Relaxed structures from a DFT study of As on Ga's site at the As core of the 90° Shockley partial in GaAs (F-43m)

They can include metastable forms and reference structures, such as a clean host or a free molecule. Learned potentials proposed many of the starting structures, and made any amorphous part.

The defect in the dipole's cell (As289Ga287, charge -3, net moment 1 μB), relaxed in r2SCAN:
576
Lattice="19.6274 -19.6999 0.0151 21.968 19.6999 -0.0305 0 0 16.0337" pbc="T T T"
As 20.436 -16.823 0.018
Ga 22.722 -15.99 0.019
As 15.678 -13.538 0.01
As 22.625 -13.53 0.017
Ga 17.996 -12.713 0.016
Ga 24.905 -12.663 0.01
As 10.97 -10.276 0.016
As 17.969 -10.25 0.016
As 24.882 -10.22 0.012
Ga 20.289 -9.429 0.017
As 20.326 -6.971 0.023
As 27.21 -6.965 0.014
Ga 29.516 -6.168 0.013
Ga 8.594 -6.122 0.018
Ga 15.696 -6.145 0.012
Ga 22.646 -6.142 0.022
As 8.503 -3.663 0.022
As 15.822 -3.688 0.012
As 22.767 -3.683 0.032
As 29.565 -3.719 -0.006
Ga 3.82 -2.868 0.018
Ga 18.184 -2.871 0.024
Ga 25.101 -2.866 0.031
As 18.516 -0.426 0.028
Ga 1.148 0.418 0.043
Ga 20.84 0.422 0.031
As 28.11 2.801 0.043
As 21.127 2.871 0.025
As 14.35 3.003 0.004
Ga 30.606 3.545 0.004
Ga 23.461 3.703 0.033
Ga 37.751 3.697 -0.019
Ga 16.633 3.753 0.016
As 30.578 6.056 -0.009
As 16.706 6.186 0.009
As 23.577 6.159 0.017
Ga 32.927 6.922 -0.018
Ga 18.999 6.997 0.009
Ga 25.913 6.961 0.016
As 12.13 9.426 -0.011
As 19.022 9.442 -0.002
As 25.947 9.426 0.002
Ga 14.44 10.193 -0.004
Ga 28.274 10.248 0
Ga 21.32 10.265 -0.002
As 14.424 12.616 0
As 21.286 12.717 -0.014
As 28.247 12.716 -0.01
Ga 23.588 13.541 -0.012
As 23.487 15.995 -0.02
Ga 31.886 -3.029 0.086
As 3.481 -0.415 0.095
As 25.281 -0.382 0.123
Ga 7.91 0.401 0.066
Ga 13.869 0.623 0.289
As 32.436 -0.634 0.392
Ga 11.631 0.616 1.321
As 34.668 -0.611 1.72
Ga 12.172 -6.057 1.949
As 12.234 -3.572 1.861
Ga 35.123 -3.013 1.95
As 10.96 2.938 1.908
As 16.981 -16.824 2.011
Ga 19.279 -15.988 2.021
As 19.168 -13.533 2.018
As 26.045 -13.495 1.999
Ga 14.466 -12.751 2.013
Ga 21.473 -12.709 2.019
As 14.464 -10.266 2.012
As 21.442 -10.253 2.019
As 28.304 -10.24 1.998
Ga 30.61 -9.475 2.005
Ga 9.813 -9.405 2.024
Ga 16.797 -9.436 2.022
Ga 23.744 -9.415 2.021
As 30.6 -7.052 2.012
As 16.836 -6.967 2.031
As 23.777 -6.964 2.024
As 9.825 -6.908 2.016
Ga 32.911 -6.338 2.034
Ga 19.174 -6.153 2.029
Ga 26.087 -6.143 2.02
As 5.034 -3.674 2.029
As 19.297 -3.694 2.041
As 26.189 -3.689 2.036
Ga 21.638 -2.86 2.041
Ga 28.506 -2.881 2.012
Ga 14.675 -2.813 1.994
As 28.774 -0.39 2.027
Ga 39.295 0.42 1.984
As 4.24 2.876 2.009
As 17.706 2.866 2.021
Ga 34.168 3.566 1.976
Ga 20.009 3.7 2.033
Ga 6.49 3.764 1.97
Ga 13.204 3.826 1.982
As 27.079 6.123 2.016
As 34.102 6.07 1.984
As 13.266 6.244 2.008
As 20.122 6.156 2.016
Ga 29.435 6.916 2.018
Ga 8.701 7.03 1.955
Ga 15.573 6.986 2.013
Ga 22.433 6.986 2.021
As 15.583 9.416 2.01
As 22.472 9.443 2.005
As 29.46 9.412 2
Ga 17.87 10.248 2.003
Ga 24.789 10.265 2.005
As 17.834 12.691 1.99
As 24.765 12.727 1.995
Ga 20.118 13.525 1.988
Ga 27.083 13.563 1.999
As 20.016 15.975 1.974
Ga 22.292 16.815 1.98
As 21.985 19.273 1.993
As 32.909 -3.939 2.069
Ga 7.35 -2.792 2.07
As 15.192 -0.401 2.074
As 21.891 -0.406 2.07
Ga 4.666 0.427 2.081
Ga 17.479 0.409 2.054
Ga 31.176 0.409 2.144
Ga 24.218 0.452 2.143
As 31.723 2.804 2.056
As 24.594 2.885 2.05
Ga 26.977 3.648 2.085
As 7.046 -0.336 2.216
As 11.746 -0.362 3.646
Ga 11.187 -2.753 3.923
As 38.103 -0.433 3.92
Ga 35.698 0.369 3.873
Ga 9.852 3.814 3.937
As 20.439 -16.825 4.024
Ga 22.727 -15.991 4.029
As 15.668 -13.555 4.015
As 22.618 -13.538 4.024
Ga 17.988 -12.725 4.02
Ga 24.908 -12.706 4.018
As 10.978 -10.272 4.023
As 17.966 -10.263 4.021
As 24.869 -10.259 4.021
Ga 13.298 -9.397 4.008
Ga 20.285 -9.439 4.023
Ga 27.164 -9.444 4.009
As 20.326 -6.982 4.027
As 27.166 -7.012 4.024
As 13.317 -6.905 3.989
Ga 29.462 -6.23 4.009
Ga 15.672 -6.115 4.033
Ga 22.642 -6.146 4.029
Ga 8.674 -6.011 4.028
As 29.5 -3.814 4.021
As 36.228 -3.753 3.998
As 22.763 -3.693 4.035
As 15.764 -3.648 4.047
As 8.701 -3.5 4.036
Ga 31.792 -3.035 4.031
Ga 3.791 -2.879 4.02
Ga 18.146 -2.855 4.043
Ga 25.084 -2.858 4.048
As 3.454 -0.422 4.026
Ga 1.132 0.417 4.01
As 35.405 2.829 3.975
As 14.276 2.871 3.97
As 21.131 2.872 4.039
As 7.571 3.004 4
Ga 16.574 3.68 4.019
Ga 37.733 3.679 3.975
As 16.68 6.133 4.016
As 30.592 6.085 4.042
As 9.843 6.244 3.951
As 23.586 6.172 4.026
Ga 32.935 6.929 4
Ga 12.134 7.031 4.008
Ga 18.978 6.965 4.019
Ga 25.926 6.981 4.02
As 19.009 9.418 4.006
As 12.128 9.454 4.006
As 25.969 9.452 4.005
Ga 14.442 10.2 4.02
Ga 21.308 10.251 4.008
Ga 28.303 10.286 4.001
As 14.423 12.619 4.029
As 21.274 12.705 3.995
As 28.309 12.775 3.995
Ga 16.682 13.502 3.994
Ga 23.575 13.53 3.995
As 23.466 15.984 3.986
Ga 18.849 16.816 3.967
As 18.464 -0.409 4.114
As 25.387 -0.414 4.079
Ga 14.043 0.396 4.064
Ga 20.795 0.422 4.089
As 28.147 2.82 4.075
Ga 30.564 3.591 4.083
Ga 23.465 3.714 4.057
As 31.403 -0.69 4.216
Ga 27.756 0.359 4.165
Ga 8.079 0.617 4.3
Ga 10.311 0.609 5.342
As 34.799 -0.46 5.942
As 10.936 2.934 5.918
As 16.952 -16.833 6.016
Ga 19.259 -16.003 6.024
As 19.156 -13.544 6.028
As 26.042 -13.495 6.035
Ga 14.49 -12.724 6.019
Ga 21.462 -12.72 6.029
As 21.43 -10.263 6.03
As 14.476 -10.249 6.009
As 28.306 -10.246 6.01
Ga 30.607 -9.455 6.021
Ga 9.816 -9.406 6.029
Ga 16.805 -9.433 6.023
Ga 23.732 -9.426 6.023
As 16.846 -6.971 6.022
As 23.761 -6.977 6.034
As 30.595 -7.033 6.018
As 9.826 -6.91 6.031
Ga 32.897 -6.271 6.034
Ga 19.18 -6.157 6.03
Ga 26.068 -6.153 6.03
Ga 12.17 -6.059 6.015
As 32.862 -3.858 6.044
As 5.008 -3.704 6.014
As 19.305 -3.702 6.032
As 26.167 -3.712 6.045
As 12.223 -3.57 6.016
Ga 21.642 -2.866 6.04
Ga 35.067 -2.911 5.99
Ga 7.31 -2.813 6.018
Ga 28.455 -2.828 6.01
Ga 39.239 0.406 5.953
As 4.233 2.879 6.021
As 17.682 2.861 6.035
As 24.614 2.874 6.047
Ga 34.198 3.643 6.013
Ga 13.227 3.723 5.983
Ga 20 3.687 6.039
Ga 6.494 3.765 6.028
As 20.118 6.147 6.026
As 34.141 6.122 6.001
As 13.253 6.171 5.997
As 27.073 6.156 6.029
Ga 8.706 7.019 5.972
Ga 15.555 6.96 6.018
Ga 22.432 6.978 6.03
Ga 29.423 6.955 6.031
As 15.578 9.396 6.019
As 22.468 9.435 6.013
As 29.456 9.438 6.013
Ga 17.866 10.238 6.007
Ga 24.786 10.253 6.01
As 17.833 12.684 5.995
As 24.755 12.712 5.997
Ga 20.114 13.535 5.994
Ga 27.071 13.54 5.994
As 20.013 15.989 5.976
Ga 22.292 16.825 5.986
As 21.982 19.284 5.978
Ga 14.631 -2.784 6.076
As 28.973 -0.465 6.082
As 6.76 -0.402 6.1
As 21.944 -0.419 6.054
Ga 32.442 0.347 6.092
Ga 4.482 0.415 6.059
Ga 17.294 0.417 6.114
Ga 24.267 0.422 6.069
As 31.868 2.778 6.058
Ga 26.986 3.69 6.059
As 14.904 -0.332 6.223
As 10.201 -0.385 7.647
Ga 10.813 -2.775 7.922
Ga 27.657 0.34 7.931
Ga 9.867 3.783 7.938
As 20.43 -16.828 8.029
Ga 22.716 -15.996 8.033
As 15.67 -13.546 8.027
As 22.618 -13.539 8.032
Ga 17.987 -12.72 8.034
Ga 24.898 -12.674 8.027
As 10.975 -10.273 8.035
As 17.962 -10.257 8.033
As 24.869 -10.235 8.029
Ga 13.305 -9.429 8.018
Ga 20.28 -9.437 8.035
Ga 27.171 -9.43 8.015
As 13.349 -6.951 7.998
As 20.314 -6.981 8.041
As 27.183 -6.995 8.029
Ga 22.63 -6.152 8.04
Ga 29.485 -6.21 8.027
Ga 8.596 -6.12 8.036
Ga 15.697 -6.145 8.03
As 29.504 -3.787 8.004
As 36.225 -3.76 7.981
As 8.505 -3.662 8.039
As 15.825 -3.687 8.03
Ga 3.818 -2.868 8.03
Ga 18.187 -2.872 8.044
Ga 25.061 -2.864 8.043
As 18.523 -0.428 8.05
As 38.204 -0.435 7.984
Ga 35.858 0.334 7.994
Ga 1.131 0.413 8.036
As 28.129 2.805 8.037
As 35.428 2.801 7.998
As 7.626 2.884 8.008
As 21.135 2.866 8.044
As 14.35 3.004 8.022
Ga 30.548 3.557 8.039
Ga 37.728 3.688 8
Ga 16.633 3.753 8.036
As 30.59 6.066 8.016
As 9.836 6.217 7.972
As 16.707 6.186 8.028
As 23.582 6.155 8.035
Ga 32.927 6.926 8.009
Ga 12.134 6.998 7.997
Ga 19 6.997 8.026
Ga 25.916 6.97 8.037
As 12.129 9.426 7.998
As 19.022 9.442 8.015
As 25.947 9.433 8.021
Ga 14.433 10.209 8.017
Ga 21.32 10.268 8.014
Ga 28.276 10.251 8.021
As 14.41 12.635 8.021
As 21.284 12.72 7.999
As 28.249 12.719 8.008
Ga 16.678 13.502 7.991
Ga 23.587 13.541 8.002
As 23.485 15.995 7.989
Ga 18.848 16.808 7.98
As 22.743 -3.7 8.051
Ga 31.793 -3.034 8.071
As 3.47 -0.415 8.098
As 25.311 -0.421 8.085
Ga 7.912 0.401 8.081
Ga 20.851 0.415 8.057
Ga 23.474 3.694 8.05
As 32.186 -0.667 8.288
Ga 13.872 0.624 8.309
Ga 11.633 0.617 9.339
As 12.236 -3.571 9.879
As 34.613 -0.507 9.897
As 10.96 2.939 9.926
As 16.977 -16.828 10.022
Ga 19.273 -15.992 10.033
As 19.167 -13.536 10.034
As 26.044 -13.496 10.016
Ga 14.458 -12.761 10.033
Ga 21.47 -12.713 10.035
As 14.461 -10.273 10.029
As 21.437 -10.257 10.036
As 28.305 -10.24 10.016
Ga 30.617 -9.484 10.018
Ga 9.815 -9.402 10.042
Ga 16.794 -9.439 10.04
Ga 23.739 -9.421 10.037
As 30.611 -7.066 10.016
As 16.835 -6.969 10.05
As 23.769 -6.972 10.041
As 9.827 -6.906 10.034
Ga 19.173 -6.154 10.049
Ga 12.174 -6.055 9.966
Ga 26.076 -6.148 10.034
As 5.032 -3.673 10.043
As 26.172 -3.701 10.043
Ga 28.491 -2.9 10.017
Ga 35.121 -2.887 9.982
Ga 14.677 -2.811 10.013
As 28.689 -0.446 9.985
Ga 39.313 0.415 9.979
As 4.237 2.875 10.023
As 17.708 2.864 10.038
Ga 34.151 3.528 10.006
Ga 20.012 3.696 10.046
Ga 27.01 3.659 10.05
Ga 6.489 3.762 9.986
Ga 13.203 3.829 9.998
As 34.096 6.047 10.005
As 27.083 6.134 10.039
As 13.265 6.247 10.024
As 20.125 6.153 10.031
Ga 29.439 6.918 10.034
Ga 8.7 7.03 9.973
Ga 15.571 6.991 10.029
Ga 22.436 6.984 10.034
As 15.581 9.422 10.024
As 22.473 9.443 10.021
As 29.463 9.415 10.021
Ga 17.869 10.252 10.016
Ga 24.789 10.265 10.024
As 17.833 12.695 9.998
As 24.765 12.727 10.012
Ga 20.118 13.529 10.001
Ga 27.082 13.565 10.015
As 20.018 15.976 9.981
Ga 22.293 16.814 9.989
As 21.999 19.272 9.995
Ga 32.906 -6.285 10.054
As 32.908 -3.877 10.059
As 19.299 -3.695 10.064
Ga 21.64 -2.859 10.061
Ga 7.348 -2.791 10.085
As 15.197 -0.401 10.095
As 21.923 -0.409 10.093
Ga 31.022 0.327 10.13
Ga 4.66 0.426 10.089
Ga 17.486 0.407 10.075
Ga 24.274 0.425 10.105
As 31.701 2.731 10.062
As 24.623 2.872 10.057
As 7.043 -0.336 10.228
As 11.745 -0.362 11.663
Ga 35.876 0.361 11.815
Ga 11.185 -2.753 11.939
As 20.439 -16.824 12.037
Ga 22.727 -15.991 12.044
As 15.678 -13.548 12.031
As 22.619 -13.538 12.04
Ga 17.995 -12.719 12.037
Ga 24.908 -12.707 12.035
As 10.978 -10.275 12.039
As 17.972 -10.258 12.039
As 24.869 -10.26 12.038
Ga 13.298 -9.398 12.024
Ga 20.29 -9.434 12.041
Ga 27.163 -9.446 12.028
As 20.333 -6.977 12.046
As 27.165 -7.013 12.039
As 13.318 -6.906 12.007
Ga 29.476 -6.288 12.019
Ga 22.65 -6.14 12.047
Ga 8.672 -6.01 12.045
As 29.501 -3.883 11.998
As 36.248 -3.752 11.985
Ga 3.791 -2.878 12.035
As 3.46 -0.421 12.04
As 38.232 -0.43 11.974
Ga 1.142 0.42 12.018
As 35.436 2.816 11.995
As 14.275 2.872 11.987
As 7.569 3.005 12.017
Ga 16.573 3.68 12.033
Ga 23.472 3.706 12.045
Ga 37.742 3.688 11.991
Ga 9.851 3.814 11.954
As 16.679 6.133 12.029
As 9.844 6.245 11.969
As 23.589 6.167 12.04
Ga 32.937 6.923 12.011
Ga 12.135 7.033 12.027
Ga 18.978 6.964 12.031
Ga 25.929 6.973 12.038
As 19.01 9.416 12.017
As 25.969 9.448 12.028
As 12.13 9.456 12.026
Ga 14.441 10.212 12.032
Ga 21.309 10.251 12.022
Ga 28.302 10.288 12.018
As 14.428 12.635 12.035
As 21.276 12.705 12.007
As 28.307 12.776 12.013
Ga 16.692 13.508 12.003
Ga 23.575 13.531 12.011
As 23.467 15.985 11.999
Ga 18.873 16.816 11.985
Ga 15.673 -6.114 12.05
As 22.777 -3.688 12.056
As 15.766 -3.647 12.066
As 8.699 -3.499 12.053
Ga 31.77 -3.093 12.052
Ga 18.149 -2.854 12.062
Ga 25.102 -2.855 12.059
As 18.479 -0.409 12.134
As 25.425 -0.412 12.102
Ga 27.804 0.333 12.091
Ga 14.041 0.397 12.08
Ga 20.818 0.42 12.102
As 28.153 2.803 12.066
As 21.136 2.871 12.053
Ga 30.577 3.56 12.08
As 30.599 6.065 12.056
As 31.391 -0.705 12.347
Ga 8.074 0.617 12.316
Ga 10.308 0.608 13.358
As 29.356 -0.486 13.821
As 34.947 -0.461 13.885
As 10.935 2.932 13.935
As 16.969 -16.826 14.034
Ga 19.272 -15.994 14.043
As 19.167 -13.534 14.044
Ga 14.498 -12.719 14.034
Ga 21.473 -12.709 14.046
As 14.479 -10.245 14.025
As 21.444 -10.249 14.047
As 28.312 -10.241 14.028
Ga 30.615 -9.454 14.046
Ga 9.813 -9.409 14.042
Ga 16.81 -9.429 14.04
Ga 23.748 -9.407 14.04
As 16.85 -6.968 14.039
As 30.612 -7.029 14.044
As 9.823 -6.913 14.047
Ga 19.185 -6.153 14.047
Ga 12.168 -6.061 14.03
Ga 26.102 -6.115 14.049
As 5.005 -3.703 14.032
As 12.22 -3.571 14.032
Ga 35.113 -2.924 13.98
Ga 7.308 -2.813 14.035
Ga 28.569 -2.83 13.971
Ga 39.324 0.419 13.982
As 4.232 2.881 14.038
As 17.682 2.862 14.048
Ga 34.234 3.649 14.014
Ga 13.225 3.723 14
Ga 20 3.69 14.048
Ga 26.971 3.651 14.035
Ga 6.494 3.766 14.046
As 20.116 6.149 14.04
As 34.148 6.125 14.015
As 13.253 6.171 14.016
Ga 29.423 6.945 14.032
Ga 8.708 7.022 13.99
Ga 15.555 6.958 14.03
Ga 22.43 6.977 14.04
As 15.58 9.393 14.028
As 22.467 9.435 14.028
As 29.454 9.43 14.027
Ga 17.87 10.232 14.019
Ga 24.784 10.253 14.027
As 17.843 12.675 14
As 24.754 12.713 14.015
Ga 20.123 13.528 14.011
Ga 27.069 13.541 14.011
As 20.029 15.98 13.994
Ga 22.305 16.823 14.007
As 22.038 19.286 14.013
As 26.044 -13.493 14.053
As 23.789 -6.951 14.05
Ga 32.918 -6.272 14.053
As 32.895 -3.852 14.063
As 19.312 -3.698 14.051
As 26.237 -3.655 14.058
Ga 21.653 -2.864 14.056
Ga 14.629 -2.784 14.091
As 6.757 -0.401 14.118
As 21.965 -0.416 14.081
Ga 32.646 0.341 14.141
Ga 4.479 0.417 14.079
Ga 17.293 0.418 14.124
Ga 24.291 0.436 14.07
As 31.912 2.747 14.065
As 24.6 2.881 14.06
As 27.078 6.127 14.052
As 14.903 -0.332 14.237
As 10.199 -0.386 15.664
Ga 10.81 -2.776 15.938
As 27.703 0.302 15.948
Ga 35.943 0.358 15.922
Ga 13.304 -9.431 16.033
Ga 27.185 -9.41 16.031
As 13.347 -6.953 16.013
As 36.252 -3.789 15.976
As 38.26 -0.437 15.998
As 35.448 2.809 16.012
As 7.625 2.884 16.025
Ga 9.867 3.782 15.954
As 9.837 6.216 15.989
Ga 12.134 6.997 16.017
Ga 16.696 13.474 16
Ga 18.868 16.799 15.996
